Relaxed structures from a DFT study of gaseous MoO2(Me-amd)2; name: bis(N,N'-dimethylacetamidinato)dioxomolybdenum

They can include metastable forms and fragments. An ion may have rearranged or come apart. Learned potentials proposed many of the starting structures.

The neutral form of Mo(O)2(Me-amd)2 (8 C, 18 H, 1 Mo, 4 N and 2 O atoms, singlet), relaxed in ωB97X-D3(BJ):
33
pbc="F F F"
Mo 1.388 -0.67 -0.575
O 1.501 -1.904 -1.714
O 2.953 -0.245 -0.129
C 1.617 -1.744 2.479
N 0.903 -1.52 1.244
C -0.434 -1.658 1.095
C -1.289 -2.247 2.181
N -0.802 -1.216 -0.068
C -2.114 -1.258 -0.65
H 1.529 -2.79 2.823
H 1.266 -1.083 3.293
H 2.681 -1.532 2.31
H -2.351 -2.268 1.908
H -0.958 -3.273 2.399
H -1.173 -1.66 3.105
H -2.891 -1.624 0.042
H -2.115 -1.91 -1.54
H -2.406 -0.247 -0.983
C 0.458 0.776 -3.329
N 0.7 0.752 -1.906
C 0.306 1.716 -1.043
C -0.288 3.009 -1.526
N 0.521 1.337 0.179
C 0.316 2.091 1.384
H 0.956 1.633 -3.817
H 0.864 -0.145 -3.767
H -0.62 0.82 -3.572
H -0.577 3.668 -0.699
H 0.439 3.536 -2.163
H -1.176 2.803 -2.143
H -0.174 3.064 1.215
H -0.312 1.512 2.082
H 1.281 2.277 1.886

The cation of Mo(O)2(Me-amd)2 (8 C, 18 H, 1 Mo, 4 N and 2 O atoms, charge +1, doublet), relaxed in ωB97X-D3(BJ):
33
pbc="F F F"
Mo 1.379 -0.604 -0.269
O 1.697 -1.784 -1.399
O 2.843 0.09 0.149
C 1.682 -2.24 2.474
N 0.905 -1.533 1.468
C -0.423 -1.701 1.256
C -1.265 -2.626 2.073
N -0.788 -0.968 0.234
C -2.09 -1.016 -0.399
H 1.72 -3.323 2.272
H 1.265 -2.076 3.48
H 2.708 -1.85 2.463
H -2.33 -2.532 1.833
H -0.95 -3.664 1.882
H -1.114 -2.428 3.144
H -2.908 -0.982 0.338
H -2.213 -1.919 -1.02
H -2.202 -0.139 -1.054
C 0.492 0.64 -3.231
N 0.581 0.778 -1.795
C 0.21 1.879 -1.139
C -0.358 3.087 -1.815
N 0.447 1.683 0.157
C 0.224 2.637 1.2
H 1.177 1.356 -3.718
H 0.775 -0.381 -3.512
H -0.532 0.857 -3.578
H -0.607 3.88 -1.102
H 0.37 3.484 -2.539
H -1.267 2.816 -2.372
H -0.285 3.557 0.884
H -0.351 2.139 1.998
H 1.208 2.884 1.638

The anion of Mo(O)2(Me-amd)2 (8 C, 18 H, 1 Mo, 4 N and 2 O atoms, charge -1, doublet), relaxed in ωB97X-D3(BJ):
33
pbc="F F F"
Mo -0.326 1.16 1.032
O -0.56 2.767 0.485
O -0.794 0.649 2.622
C -2.755 -1.122 -3.234
N -2.743 -0.97 -1.797
C -1.944 -0.08 -1.278
C -1.045 0.79 -2.141
N -1.893 0.128 0.061
C -2.855 -0.643 0.832
H -1.764 -1.369 -3.67
H -3.435 -1.948 -3.505
H -3.12 -0.221 -3.772
H -1.643 1.259 -2.938
H -0.268 0.182 -2.635
H -0.564 1.594 -1.573
H -3.884 -0.458 0.475
H -2.762 -0.367 1.89
H -2.685 -1.731 0.724
C 2.504 1.891 2.886
N 1.835 1.395 1.716
C 2.146 0.292 1.084
C 3.38 -0.544 1.322
N 1.194 -0.08 0.211
C 1.231 -1.336 -0.498
H 2.385 2.985 2.935
H 2.049 1.472 3.804
H 3.588 1.671 2.908
H 3.768 -0.938 0.371
H 4.171 0.031 1.82
H 3.122 -1.403 1.962
H 1.503 -2.191 0.151
H 1.937 -1.321 -1.352
H 0.228 -1.545 -0.897
